Relaxed structures from a DFT study of the reaction W(CO)6 → W(CO)5* + CO (neutral ligand's displacement) on α-cristobalite SiO2(101) with 4.9 single silanols per nm²

They can include metastable forms and reference structures, such as a clean host or a free molecule. Learned potentials proposed many of the starting structures, and made any amorphous part.

A slab (C5H16O69Si32W), relaxed in r2SCAN+rVV10 with the first 40 atoms held:
123
Lattice="12.8567 0 0 -2.0524 12.6918 0 0 0 27.5" pbc="T T F"
H 7.08 2.814 6
H 3.353 5.987 6
H -0.375 9.16 6
H 8.755 12.333 6
H 1.73 0.184 6.474
H 10.859 3.357 6.474
H 7.132 6.53 6.474
H 3.405 9.703 6.474
O 5.86 1.102 7.332
O 2.133 4.275 7.332
O 11.262 7.448 7.332
O 7.535 10.621 7.332
Si 6.589 2.542 7.355
Si 2.862 5.715 7.355
Si -0.866 8.888 7.355
Si 8.264 12.061 7.355
Si 2.254 0.294 7.843
O 9.266 0.518 7.774
Si 11.383 3.467 7.843
O 5.539 3.691 7.774
Si 7.656 6.64 7.843
O 1.812 6.864 7.774
Si 3.929 9.813 7.843
O 10.942 10.037 7.774
O 0 2.816 7.898
O 9.129 5.989 7.898
O 5.402 9.162 7.898
O 1.675 12.335 7.898
Si 5.232 0.017 8.345
O 2.383 1.84 8.29
Si 1.505 3.19 8.345
O 11.512 5.013 8.29
Si 10.634 6.363 8.345
O 7.785 8.186 8.29
Si 6.907 9.536 8.345
O 4.058 11.358 8.29
O 7.806 2.577 8.414
O 4.078 5.75 8.414
O 0.351 8.923 8.414
O 9.48 12.096 8.414
Si 9.1 1.717 8.85
Si 1.649 8.061 8.85
O 10.407 2.668 8.865
Si 5.38 4.893 8.85
O 6.679 5.851 8.862
O 2.949 9.022 8.865
Si 10.783 11.242 8.853
O -0.771 12.195 8.863
O 5.234 0.671 9.819
O 1.551 3.819 9.829
O 10.639 7 9.828
O 6.939 10.176 9.825
O 8.854 1.122 10.331
O 5.205 4.32 10.349
O 1.451 7.455 10.334
O 10.626 10.694 10.367
O 0.049 2.196 11.233
O 5.46 8.523 11.222
Si 4.591 0.46 11.277
Si 0.88 3.587 11.274
O 9.232 5.345 11.296
Si 10.007 6.766 11.295
Si 6.267 9.925 11.266
O 1.769 11.72 11.283
O 3.578 1.656 11.638
O -0.116 4.815 11.589
O 5.25 11.137 11.6
O 9.009 7.986 11.651
Si 9.388 1.315 11.847
Si 5.707 4.545 11.873
Si 1.95 7.661 11.86
Si 11.078 10.925 11.906
O 10.857 0.666 11.984
O 7.163 3.904 12.117
O 3.426 7.06 12.086
O 9.534 2.877 12.213
O 5.835 6.114 12.235
O 2.064 9.243 12.181
O -0.308 10.307 12.189
Si 12.359 1.148 12.339
Si 1.256 10.618 12.342
O -1.663 12.485 12.307
O 5.779 0.472 12.372
O 2.022 3.576 12.418
Si 8.713 4.26 12.393
O 11.192 6.789 12.393
Si 4.964 7.465 12.352
O 7.412 9.922 12.406
Si 5.021 12.269 12.733
O 8.369 0.536 12.843
Si 3.383 2.787 12.792
O 4.639 3.804 12.832
Si -0.358 5.912 12.759
O 0.915 6.914 12.848
Si 8.768 9.124 12.783
O 10.021 10.148 12.841
O 12.468 1.925 13.76
O 5.14 8.152 13.817
O 8.907 4.846 13.889
O 1.595 11.207 13.851
H 2.54 11.405 13.999
O 4.572 11.554 14.135
O 3.2 2.088 14.24
H 9.811 4.915 14.22
O -0.69 5.158 14.159
O 8.47 8.487 14.243
H -0.359 4.257 14.26
H 5.98 8.005 14.267
H 4.986 10.716 14.372
H 12.601 1.384 14.549
H 9.203 8.079 14.714
H 3.871 2.223 14.912
O -1.247 8.348 15.01
C -0.505 9.188 15.273
C -0.916 11.937 15.699
O -1.852 12.615 15.689
W 0.672 10.719 15.909
C 2.257 9.46 16.271
O 3.121 8.76 16.543
C 1.709 12.338 16.592
O 4.295 0.588 16.973
C 0.03 10.343 17.722
O -0.344 10.121 18.79

A slab (C5H16O69Si32W), relaxed in r2SCAN+rVV10 with the first 40 atoms held:
123
Lattice="12.8567 0 0 -2.0524 12.6918 0 0 0 27.5" pbc="T T F"
H 7.08 2.814 6
H 3.353 5.987 6
H -0.375 9.16 6
H 8.755 12.333 6
H 1.73 0.184 6.474
H 10.859 3.357 6.474
H 7.132 6.53 6.474
H 3.405 9.703 6.474
O 5.86 1.102 7.332
O 2.133 4.275 7.332
O 11.262 7.448 7.332
O 7.535 10.621 7.332
Si 6.589 2.542 7.355
Si 2.862 5.715 7.355
Si -0.866 8.888 7.355
Si 8.264 12.061 7.355
Si 2.254 0.294 7.843
O 9.266 0.518 7.774
Si 11.383 3.467 7.843
O 5.539 3.691 7.774
Si 7.656 6.64 7.843
O 1.812 6.864 7.774
Si 3.929 9.813 7.843
O 10.942 10.037 7.774
O 0 2.816 7.898
O 9.129 5.989 7.898
O 5.402 9.162 7.898
O 1.675 12.335 7.898
Si 5.232 0.017 8.345
O 2.383 1.84 8.29
Si 1.505 3.19 8.345
O 11.512 5.013 8.29
Si 10.634 6.363 8.345
O 7.785 8.186 8.29
Si 6.907 9.536 8.345
O 4.058 11.358 8.29
O 7.806 2.577 8.414
O 4.078 5.75 8.414
O 0.351 8.923 8.414
O 9.48 12.096 8.414
Si 9.102 1.721 8.843
Si 5.375 4.892 8.848
O 10.41 2.669 8.868
O 6.681 5.843 8.865
Si 1.652 8.065 8.853
O 2.953 9.023 8.863
Si 10.78 11.239 8.856
O -0.774 12.194 8.864
O 5.27 0.663 9.82
O 1.541 3.805 9.837
O 10.662 6.972 9.841
O 6.93 10.174 9.828
O 8.867 1.147 10.334
O 5.153 4.305 10.334
O 1.47 7.496 10.351
O 10.593 10.682 10.362
O 1.788 11.666 11.232
Si 4.624 0.386 11.262
O 0.157 2.144 11.32
Si 0.931 3.565 11.309
O 9.287 5.299 11.323
Si 10.065 6.719 11.319
O 5.582 8.445 11.264
Si 6.318 9.88 11.288
O 3.605 1.574 11.636
O -0.09 4.762 11.656
O 9.035 7.912 11.674
O 5.254 11.049 11.656
Si 9.437 1.31 11.834
Si 5.717 4.471 11.841
O 10.902 0.655 11.937
Si 2.001 7.684 11.872
Si -1.749 10.847 11.891
O 7.182 3.803 11.952
O 3.473 7.05 12.046
O -0.268 10.232 12.068
O 9.552 2.849 12.301
O 5.858 6.023 12.255
O 2.127 9.249 12.266
O -1.643 12.401 12.336
O 5.809 0.388 12.366
Si 12.404 1.075 12.366
O 2.117 3.583 12.411
Si 8.689 4.221 12.366
O 11.245 6.74 12.42
Si 5.013 7.397 12.372
O 7.5 9.941 12.385
Si 1.273 10.609 12.357
Si 5.083 12.244 12.72
O 8.427 0.5 12.815
Si 3.428 2.711 12.772
O 4.709 3.693 12.837
Si -0.279 5.896 12.806
O 0.97 6.92 12.844
Si 8.803 9.067 12.786
O 10.091 10.04 12.85
O 12.463 1.804 13.822
O 8.788 4.906 13.833
O 1.582 11.223 13.835
O 5.135 8.042 13.853
H 1.271 12.111 14.049
O 3.251 1.885 14.163
O 8.43 8.423 14.23
O 4.878 11.617 14.236
H -0.611 4.27 14.288
O -0.411 5.211 14.263
H 6.01 8.092 14.257
H 4.045 11.14 14.36
H 8.907 7.638 14.515
H 12.165 1.261 14.56
H 8.558 4.351 14.587
H 3.005 2.359 14.959
O 8.9 12.232 15.02
C 7.811 12.153 15.397
O 7.971 2.561 15.556
C 7.948 1.431 15.788
W 5.964 12.148 16.208
C 6.129 10.132 16.563
O 6.263 9.014 16.767
C 4.153 12.261 17.162
O 3.177 12.366 17.753
C 6.821 12.541 17.924
O 9.38 0.081 18.935
